Relaxed surfaces of CdSe (P63mc)

Miller indices refer to the conventional cell with roughly a = 4.3 Å, c = 7.1 Å. A slab's termination, or an adsorbate's site, needn't be the most stable one. Unless it was free, the lattice is the bulk crystal's, which may come from another functional.

A (11-20) slab (20 Cd and 20 Se atoms), relaxed in r2SCAN with the first 8 atoms held:
40
Lattice="7.0769 0 0 0 7.516 0 0 0 33.9072" pbc="T T F"
Cd 3.535 2.505 15.869
Se 6.195 2.505 15.869
Se 2.657 5.011 15.869
Cd 7.074 5.011 15.869
Se 2.657 1.253 18.038
Cd 7.074 1.253 18.038
Cd 3.535 6.263 18.038
Se 6.195 6.263 18.038
Se 6.277 2.377 7.023
Se 2.738 5.139 7.023
Cd 3.865 2.933 7.718
Cd 0.327 4.583 7.718
Cd 7.062 1.254 9.265
Cd 3.523 6.262 9.265
Se 2.67 1.273 9.37
Se 6.208 6.243 9.37
Se 6.204 2.493 11.492
Se 2.665 5.023 11.492
Cd 3.535 2.505 11.568
Cd 7.074 5.011 11.568
Se 2.648 1.244 13.713
Cd 7.061 1.267 13.682
Cd 3.523 6.249 13.682
Se 6.186 6.272 13.713
Cd 3.523 2.491 20.225
Se 6.186 2.514 20.194
Se 2.648 5.002 20.194
Cd 7.061 5.025 20.225
Cd 7.074 1.253 22.339
Cd 3.535 6.263 22.339
Se 2.665 1.265 22.415
Se 6.204 6.251 22.415
Se 6.208 2.485 24.537
Se 2.67 5.031 24.537
Cd 3.523 2.504 24.642
Cd 7.062 5.012 24.642
Cd 0.327 0.825 26.189
Cd 3.865 6.691 26.189
Se 2.738 1.381 26.884
Se 6.277 6.135 26.884

A (21-30) slab (24 Cd and 24 Se atoms), relaxed in r2SCAN with the first 16 atoms held:
48
Lattice="7.0769 0 0 0 11.4809 0 0 0 30.4778" pbc="T T F"
Se 2.657 2.46 12.872
Cd 7.074 2.46 12.872
Cd 3.535 0 13.345
Se 6.195 0 13.345
Se 2.657 6.561 14.292
Cd 7.074 6.561 14.292
Cd 3.535 4.1 14.765
Se 6.195 4.1 14.765
Se 2.657 10.661 15.712
Cd 7.074 10.661 15.712
Cd 3.535 8.201 16.186
Se 6.195 8.201 16.186
Se 2.657 3.28 17.133
Cd 7.074 3.28 17.133
Cd 3.535 0.82 17.606
Se 6.195 0.82 17.606
Se 2.779 9.108 7.036
Se 6.295 6.401 7.531
Cd 0.372 8.682 7.795
Cd 3.881 7.063 8.133
Se 2.776 1.732 8.373
Cd 3.465 10.756 8.987
Se 6.192 10.611 9.096
Cd 0.381 1.409 9.157
Cd 0.019 5.719 9.937
Se 2.697 5.707 10.05
Cd 3.517 3.161 10.431
Se 6.203 3.26 10.5
Se 2.675 9.858 11.414
Cd 0.003 9.795 11.499
Se 6.207 7.328 11.9
Cd 3.534 7.389 11.937
Cd 7.073 7.372 18.541
Se 2.669 7.433 18.578
Cd 3.542 4.966 18.979
Se 6.213 4.903 19.064
Se 2.665 0.02 19.978
Cd 7.056 0.119 20.046
Se 6.235 9.055 20.428
Cd 3.558 9.042 20.541
Cd 3.92 1.871 21.32
Se 2.654 4.15 21.382
Cd 7.004 4.005 21.491
Se 6.314 1.549 22.105
Cd 0.343 7.698 22.344
Cd 3.91 6.079 22.683
Se 2.757 8.361 22.947
Se 6.318 5.653 23.441
